Relaxed surfaces of V2SiO4 (Imma)

Miller indices refer to the conventional cell with roughly a = 5.8 Å, b = 11.7 Å, c = 8.4 Å. A slab's termination, or an adsorbate's site, needn't be the most stable one. Unless it was free, the lattice is the bulk crystal's, which may come from another functional.

A (001) slab (48 O, 12 Si and 24 V atoms, net moment 0.3 μB), relaxed in r2SCAN+U with the first 30 atoms held:
84
Lattice="5.8445 0 0 0 11.6301 0 0 0 27.113" pbc="T T F"
O 0 2.908 11.412
O 2.922 8.723 11.491
O 0.002 0.21 11.675
O 5.843 5.605 11.675
V 1.461 7.204 11.724
V 4.383 7.253 11.724
V 1.461 10.192 11.724
V 4.383 10.241 11.724
O 2.921 0.21 11.772
O 2.924 5.605 11.772
O 2.922 2.908 12.036
O 0 8.723 11.957
Si 2.907 1.432 12.851
Si 2.938 4.383 12.851
V 0 2.908 13.627
V 5.794 0 13.829
O 1.557 1.423 13.766
O 4.252 1.445 13.775
O 1.593 4.37 13.775
O 4.287 4.392 13.766
V 0.05 5.815 13.829
O 4.287 7.238 13.892
O 1.593 7.26 13.884
O 1.557 10.207 13.892
O 4.252 10.185 13.884
V 0 8.723 14.031
Si 2.938 7.247 14.808
Si 2.907 10.198 14.808
O 2.922 8.723 15.622
O 0 2.908 15.701
O 0 2.908 7.166
V 1.383 1.435 7.576
V 4.436 1.414 7.581
V 1.409 4.401 7.581
V 4.461 4.38 7.576
O 0 5.957 7.642
O 0 11.488 7.642
O 2.847 0.197 7.703
O 2.922 2.908 7.698
O 2.997 5.618 7.703
O 0 8.723 7.867
Si 5.837 7.25 8.617
Si 0.007 10.195 8.617
V 2.922 8.723 9.437
V 2.9 5.823 9.616
O 4.48 7.238 9.577
O 1.35 7.254 9.57
O 1.365 10.207 9.577
O 4.494 10.191 9.57
V 2.945 11.622 9.616
O 1.351 1.454 9.687
O 4.492 1.455 9.697
O 1.353 4.36 9.697
O 4.493 4.361 9.687
V 2.922 2.908 9.826
Si 0.003 1.433 10.607
Si 5.841 4.382 10.607
V 1.458 1.432 15.941
V 4.388 1.378 15.939
V 1.457 4.437 15.939
V 4.386 4.383 15.941
O 2.927 6.008 15.865
O 2.917 11.437 15.865
O 5.842 6.008 15.97
O 0.003 11.437 15.97
O 2.922 2.908 16.176
O 0 8.723 16.182
Si 5.833 7.266 17.05
Si 0.011 10.179 17.05
V 2.922 8.723 17.783
O 1.361 7.296 17.905
O 4.456 7.283 17.897
O 4.484 10.149 17.905
O 1.388 10.162 17.897
V 2.892 5.94 17.979
V 2.953 11.505 17.979
O 1.404 1.392 18.124
O 4.467 1.41 18.108
O 1.378 4.405 18.108
O 4.441 4.423 18.124
V 2.922 2.908 18.21
Si 0.009 1.435 19.022
Si 5.835 4.381 19.022
O 0 2.908 19.779

A (120) slab (80 O, 20 Si and 40 V atoms, net moment 2.9 μB), relaxed in r2SCAN+U:
140
Lattice="8.4211 0 0 0 16.4891 0 0 0 24.8568" pbc="T T F"
Si 5.349 5.264 7.278
Si 3.051 13.536 7.324
O 8.06 2.277 8.174
O 6.237 4.238 8.247
O 4.301 6.143 8.254
O 2.407 8.264 8.296
O 0.328 10.575 8.252
O 2.108 12.509 8.258
O 4.157 14.343 8.305
O 1.948 16.227 8.301
V 3.899 0.049 8.378
O 6.026 0.008 8.363
V 6.267 1.935 8.389
O 4.17 2.156 8.384
V 0.025 4.17 8.412
O 6.458 8.056 8.378
V 4.512 8.352 8.372
V 2.23 10.192 8.356
O 4.285 10.448 8.362
V 8.317 12.381 8.391
V 6.326 14.45 8.428
O 2.129 4.025 8.522
O 0.04 6.234 8.511
V 2.121 6.184 8.454
O 6.314 12.282 8.501
O 8.386 14.41 8.483
Si 3.22 3.116 9.29
Si 7.423 7.206 9.32
Si 5.212 11.386 9.306
Si 1.004 15.417 9.289
V 0.185 2.05 10.271
O 4.153 4.048 10.288
V 6.299 4.165 10.347
V 4.254 6.149 10.348
O 6.409 6.272 10.312
O 8.371 8.167 10.316
V 8.261 10.299 10.289
O 4.276 12.324 10.281
O 2.007 14.492 10.287
O 0.059 16.387 10.261
O 6.506 2.044 10.369
O 2.41 2.061 10.364
V 2.1 8.21 10.387
O 1.943 10.295 10.359
O 6.022 10.325 10.353
V 2.117 12.369 10.383
O 8.375 12.463 10.433
V 4.164 14.453 10.425
V 6.317 16.423 10.45
O 4.16 0.069 10.486
O 0.031 4.219 10.478
O 4.263 8.3 10.456
O 6.355 14.268 10.532
O 2.071 6.043 10.56
Si 3.218 1.039 11.411
Si 0.964 5.185 11.41
Si 5.211 9.267 11.377
Si 7.453 13.418 11.397
O 2.156 0.156 12.287
O 6.272 8.395 12.26
O 4.275 10.215 12.325
O 4.163 1.97 12.37
V 6.32 2.053 12.444
O 1.782 4.122 12.428
V 3.988 4.122 12.428
O 6.073 4.122 12.428
O 0.061 6.141 12.38
V 6.32 6.191 12.413
O 2.349 12.367 12.428
V 4.428 12.367 12.428
O 6.641 12.367 12.428
O 8.361 14.355 12.366
V 2.114 14.482 12.386
V 0.006 16.464 12.391
O 0.061 2.103 12.477
O 4.163 6.275 12.487
V 0.006 8.27 12.466
V 2.114 10.252 12.471
O 8.361 10.379 12.491
O 4.275 14.518 12.532
O 2.156 8.088 12.57
O 6.272 16.339 12.597
Si 0.964 3.059 13.447
Si 3.218 7.206 13.446
Si 7.453 11.316 13.459
Si 5.211 15.467 13.48
O 2.071 2.201 14.296
O 6.355 10.466 14.325
O 0.031 4.025 14.379
O 4.16 8.176 14.371
V 6.317 8.311 14.407
V 4.164 10.281 14.432
O 8.375 12.27 14.424
O 4.263 16.434 14.401
V 2.1 0.035 14.47
O 8.371 0.078 14.541
O 6.409 1.972 14.545
V 4.254 2.096 14.508
V 6.299 4.079 14.51
O 2.41 6.184 14.493
O 6.506 6.2 14.488
V 2.117 12.365 14.474
O 1.943 14.439 14.498
O 6.022 14.408 14.504
O 4.153 4.197 14.569
V 0.185 6.195 14.586
O 0.059 8.347 14.596
O 2.007 10.241 14.57
O 4.276 12.41 14.576
V 8.261 14.434 14.568
Si 7.423 1.039 15.537
Si 3.22 5.129 15.566
Si 1.004 9.317 15.567
Si 5.212 13.348 15.55
O 0.04 2.01 16.346
O 2.129 4.219 16.334
V 2.121 2.06 16.403
V 0.025 4.075 16.445
V 6.326 10.283 16.429
O 8.386 10.324 16.373
O 6.314 12.451 16.356
O 6.458 0.189 16.479
O 4.17 6.088 16.473
V 6.267 6.309 16.468
V 3.899 8.195 16.479
O 6.026 8.237 16.494
V 8.317 12.353 16.466
O 4.285 14.286 16.494
V 2.23 14.542 16.501
V 4.512 16.381 16.484
O 4.301 2.101 16.603
O 6.237 4.007 16.61
O 1.948 8.507 16.556
O 4.157 10.391 16.552
O 2.108 12.225 16.599
O 0.328 14.159 16.604
O 2.407 16.469 16.561
O 8.06 5.968 16.683
Si 3.051 11.198 17.533
Si 5.349 2.981 17.579

A (001) slab (48 O, 12 Si and 24 V atoms, net moment 2 μB), relaxed in r2SCAN+U with the first 28 atoms held:
84
Lattice="5.8445 0 0 0 11.6301 0 0 0 26.415" pbc="T T F"
V 2.922 8.723 11.491
O 4.479 7.238 11.629
O 1.329 7.26 11.638
O 1.365 10.207 11.629
O 4.515 10.185 11.638
V 2.973 0 11.692
O 4.515 1.445 11.747
O 1.329 4.37 11.747
V 2.872 5.815 11.692
O 1.365 1.423 11.755
O 4.479 4.392 11.755
V 2.922 2.908 11.894
Si 0.015 1.432 12.671
Si 5.829 4.383 12.671
O 0 2.908 13.486
O 2.922 8.723 13.564
O 0.002 0.21 13.749
O 5.843 5.605 13.749
O 2.921 0.21 13.846
O 2.924 5.605 13.846
V 1.461 7.204 13.798
V 4.383 7.253 13.798
V 1.461 10.192 13.798
V 4.383 10.241 13.798
O 0 8.723 14.031
O 2.922 2.908 14.11
Si 2.907 1.432 14.924
Si 2.938 4.383 14.924
O 4.561 1.431 7.53
V 0 2.908 7.491
O 1.283 4.384 7.53
V 5.777 0.015 7.603
O 1.248 1.371 7.625
O 4.596 4.444 7.625
V 0.067 5.8 7.603
O 1.539 7.246 7.622
O 4.358 7.243 7.618
O 1.487 10.202 7.618
O 4.305 10.199 7.622
V 0 8.723 7.741
Si 2.952 7.237 8.435
Si 2.892 10.208 8.435
O 2.922 8.723 9.281
O 0 2.908 9.528
O 2.96 5.997 9.545
O 2.885 11.448 9.545
V 4.364 1.371 9.584
V 1.469 1.451 9.579
V 1.48 4.444 9.584
V 4.376 4.365 9.579
O 5.84 6.005 9.671
O 0.005 11.44 9.671
O 2.922 2.908 9.833
O 0 8.723 9.901
Si 5.828 7.252 10.719
Si 0.017 10.193 10.719
V 0 2.908 15.727
O 1.558 1.435 15.853
O 4.252 1.458 15.859
O 1.592 4.357 15.859
O 4.286 4.38 15.853
V 0.051 5.819 15.889
O 1.585 7.249 15.935
O 4.296 7.228 15.941
O 1.548 10.218 15.941
O 4.259 10.196 15.935
V 5.794 11.627 15.889
V 0 8.723 16.102
Si 2.939 7.26 16.876
Si 2.905 10.186 16.876
O 2.922 8.723 17.639
O 0 2.908 17.865
O 2.925 6.013 17.914
O 2.919 11.433 17.914
V 1.549 1.425 17.983
V 4.307 1.396 17.979
V 1.537 4.419 17.979
V 4.296 4.39 17.983
O 5.842 6.005 17.996
O 0.002 11.44 17.996
O 0 8.723 18.3
O 2.922 2.908 18.364
Si 0.018 7.196 19.135
Si 5.826 10.249 19.135

A (013) slab (64 O, 16 Si and 32 V atoms, net moment 0.6 μB), relaxed in r2SCAN+U with the first 46 atoms held:
112
Lattice="5.8445 0 0 2.9222 17.9461 0 0 0 25.1715" pbc="T T F"
V 2.922 3.767 10.584
V 4.383 14.138 10.714
V 7.306 14.185 10.725
O 1.329 5.223 10.784
O 4.479 5.242 10.797
O 5.844 15.668 10.843
Si 5.86 2.151 10.993
V 2.872 6.641 11.07
Si 5.86 11.131 11.147
O 4.479 8.039 11.343
O 2.922 15.559 11.297
O 1.329 8.058 11.356
V 4.383 17.042 11.415
V 7.306 17.09 11.426
V 2.922 9.514 11.556
Si 5.829 5.019 11.685
O 2.921 0.687 11.848
O 5.846 0.71 11.754
O 4.515 10.901 12.042
O 7.21 10.925 12.039
O 5.844 3.393 12.131
V 2.973 12.293 12.434
O 2.922 3.247 12.737
O 4.515 13.685 12.826
O 7.21 13.662 12.829
O 5.843 5.954 13.02
O 2.924 5.931 13.114
Si 2.907 1.622 13.183
V 2.922 15.072 13.312
V 1.461 7.497 13.442
V 4.383 7.544 13.454
O 4.479 16.548 13.526
O 7.174 16.528 13.512
O 2.922 9.028 13.572
Si 5.86 13.456 13.721
V 5.794 0 13.799
Si 2.938 4.49 13.876
O 5.844 8.918 14.025
O 1.557 1.398 14.071
O 4.252 1.418 14.085
V 7.306 10.402 14.143
V 4.383 10.449 14.155
V 5.844 2.874 14.285
Si 5.829 16.324 14.414
O 5.846 12.015 14.483
O 2.921 11.993 14.577
O 2.93 16.59 7.347
O 1.521 8.979 7.478
O 4.297 8.968 7.491
Si 2.915 14.978 7.733
O 5.821 1.373 7.781
O 2.989 1.698 7.795
V 5.831 10.093 7.892
V 1.418 2.913 8.05
O 5.778 4.364 8.016
V 4.443 2.836 8.075
O 4.32 11.691 8.15
O 7.322 11.694 8.158
Si 2.904 8.756 8.264
V 5.809 13.096 8.378
Si 2.935 17.829 8.429
O 2.969 4.28 8.52
O 4.307 14.668 8.576
O 7.362 14.658 8.565
V 1.37 5.766 8.719
V 4.451 5.798 8.711
V 5.848 16.177 8.861
O 2.899 7.249 8.997
Si 2.901 11.566 8.957
O 5.849 7.235 9.214
O 4.3 17.603 9.332
O 7.428 17.572 9.341
O 2.904 9.959 9.485
V 2.968 1.024 9.707
O 5.84 9.875 10.009
O 1.361 2.395 10.111
O 4.519 2.422 10.104
O 2.915 12.594 10.272
O 5.849 12.591 10.42
Si 5.83 8.238 10.457
O 1.592 4.228 14.755
O 4.286 4.255 14.764
O 5.844 14.706 14.868
V 5.901 5.633 15.16
O 2.91 14.609 15.444
O 1.591 7.023 15.539
O 4.299 7.001 15.526
O 5.846 17.313 15.712
Si 2.911 12.968 15.916
O 2.915 17.327 15.873
V 5.85 8.399 16.002
V 4.32 0.942 16.157
V 1.519 0.941 16.273
O 5.773 2.398 16.349
O 4.309 9.908 16.291
O 7.367 9.913 16.307
Si 2.947 6.777 16.443
V 5.817 11.433 16.496
Si 2.932 15.841 16.61
O 7.375 12.784 16.747
O 3.003 2.36 16.772
V 1.484 3.797 16.828
V 4.315 3.857 16.807
O 4.291 12.799 16.752
V 5.843 14.208 16.966
O 5.747 5.017 17.062
O 2.937 5.301 17.111
Si 2.92 9.61 17.142
O 4.316 15.627 17.423
O 2.942 8.006 17.537
O 7.422 15.61 17.48
V 5.877 16.871 17.741

A (130) slab (64 O, 16 Si and 32 V atoms), relaxed in r2SCAN+U with the first 42 atoms held:
112
Lattice="8.4211 0 0 -4.2106 10.52 0 0 0 27.3357" pbc="T T F"
O 2.339 0.828 11.346
V 4.412 0.828 11.346
O 6.628 0.828 11.346
Si 5.189 4.092 11.74
O 0.054 9.212 11.684
V -2.105 9.291 11.804
O 4.156 9.432 11.83
O 2.057 7.421 11.978
V 4.211 7.348 12.182
O -2.057 7.188 12.328
O 4.273 5.221 12.479
V 2.105 5.293 12.544
Si 7.443 0.025 12.584
O -0.063 5.381 12.585
V -0.202 3.263 12.961
O 1.872 3.263 12.961
O 6.004 3.263 12.961
O -0.063 1.145 13.338
Si -0.978 6.501 13.339
V 2.105 1.233 13.379
O 4.273 1.305 13.444
O 2.154 9.858 13.595
V 0 9.699 13.741
O -2.154 9.626 13.945
O -0.054 7.615 14.093
V 2.105 7.755 14.119
Si 5.189 2.435 14.182
O 4.265 7.834 14.238
O -1.793 5.698 14.577
O 2.339 5.698 14.577
V 4.412 5.698 14.577
O 4.265 3.563 14.915
V 2.105 3.642 15.034
Si -3.232 8.962 14.971
O -0.054 3.782 15.06
O 6.267 1.771 15.208
V 0 1.698 15.412
O 2.154 1.539 15.559
O 4.273 10.092 15.71
Si -0.978 4.896 15.815
V 2.105 10.164 15.775
O -0.063 10.252 15.816
V 8.138 0.494 7.404
O -2.913 9.911 7.409
O 2.129 10.313 7.492
Si 0.965 3.073 7.719
O 0.067 8.625 7.754
V -1.852 8.418 7.894
O -1.82 6.498 8.075
O 2.301 6.395 8.197
V 0.324 6.547 8.172
O 0.113 4.342 8.406
Si 1.003 9.761 8.467
V 6.338 4.516 8.651
O 4.265 4.585 8.714
O 2.113 2.504 8.792
V 4.29 2.537 8.973
O 6.39 2.413 9.137
O 4.237 0.379 9.152
V 2.024 0.374 9.287
Si 3.21 5.69 9.302
O -0.105 0.552 9.418
O 1.774 8.945 9.75
O -2.371 8.869 9.761
V 3.953 8.941 9.756
O 4.146 6.846 10.09
Si 7.414 1.706 10.153
V -2.117 6.84 10.17
O 0.046 6.966 10.217
O 2.197 4.962 10.434
V 0.058 4.837 10.493
O 6.298 4.753 10.738
O -0.026 2.773 10.889
V 2.133 2.891 10.897
O 4.284 2.942 11.015
Si 0.984 8.09 10.951
O -2.393 8.093 16.16
V -0.2 8.143 16.226
O 1.88 8.126 16.218
O -0.046 6.028 16.545
Si 3.215 0.853 16.58
V 2.103 6.107 16.587
O 4.239 6.166 16.64
O 6.319 4.229 16.794
V 4.129 4.067 16.957
O 2.002 4.062 17.113
O 4.161 1.99 17.298
V 6.35 2.139 17.305
O 0.01 2.24 17.425
Si 5.233 7.241 17.388
O 2.481 0.022 17.817
O 6.462 0.097 17.76
O 4.314 8.34 18.132
Si 0.953 3.31 18.235
V 2.269 8.589 18.247
O -2.121 6.53 18.353
O 0.061 8.615 18.402
V -0.054 6.497 18.592
O 2.102 6.444 18.697
O -0.06 4.459 18.861
V 6.301 4.473 18.891
O 4.103 4.631 18.998
V -3.614 9.975 19.036
Si -0.862 9.795 19.071
O 1.875 2.6 19.332
V 3.877 2.484 19.363
O 6.041 2.551 19.395
V 6.166 0.688 19.558
O 4.264 0.393 19.805
Si 3.046 5.634 19.822
O -2.102 9.31 19.951
O 3.334 10.068 20.088
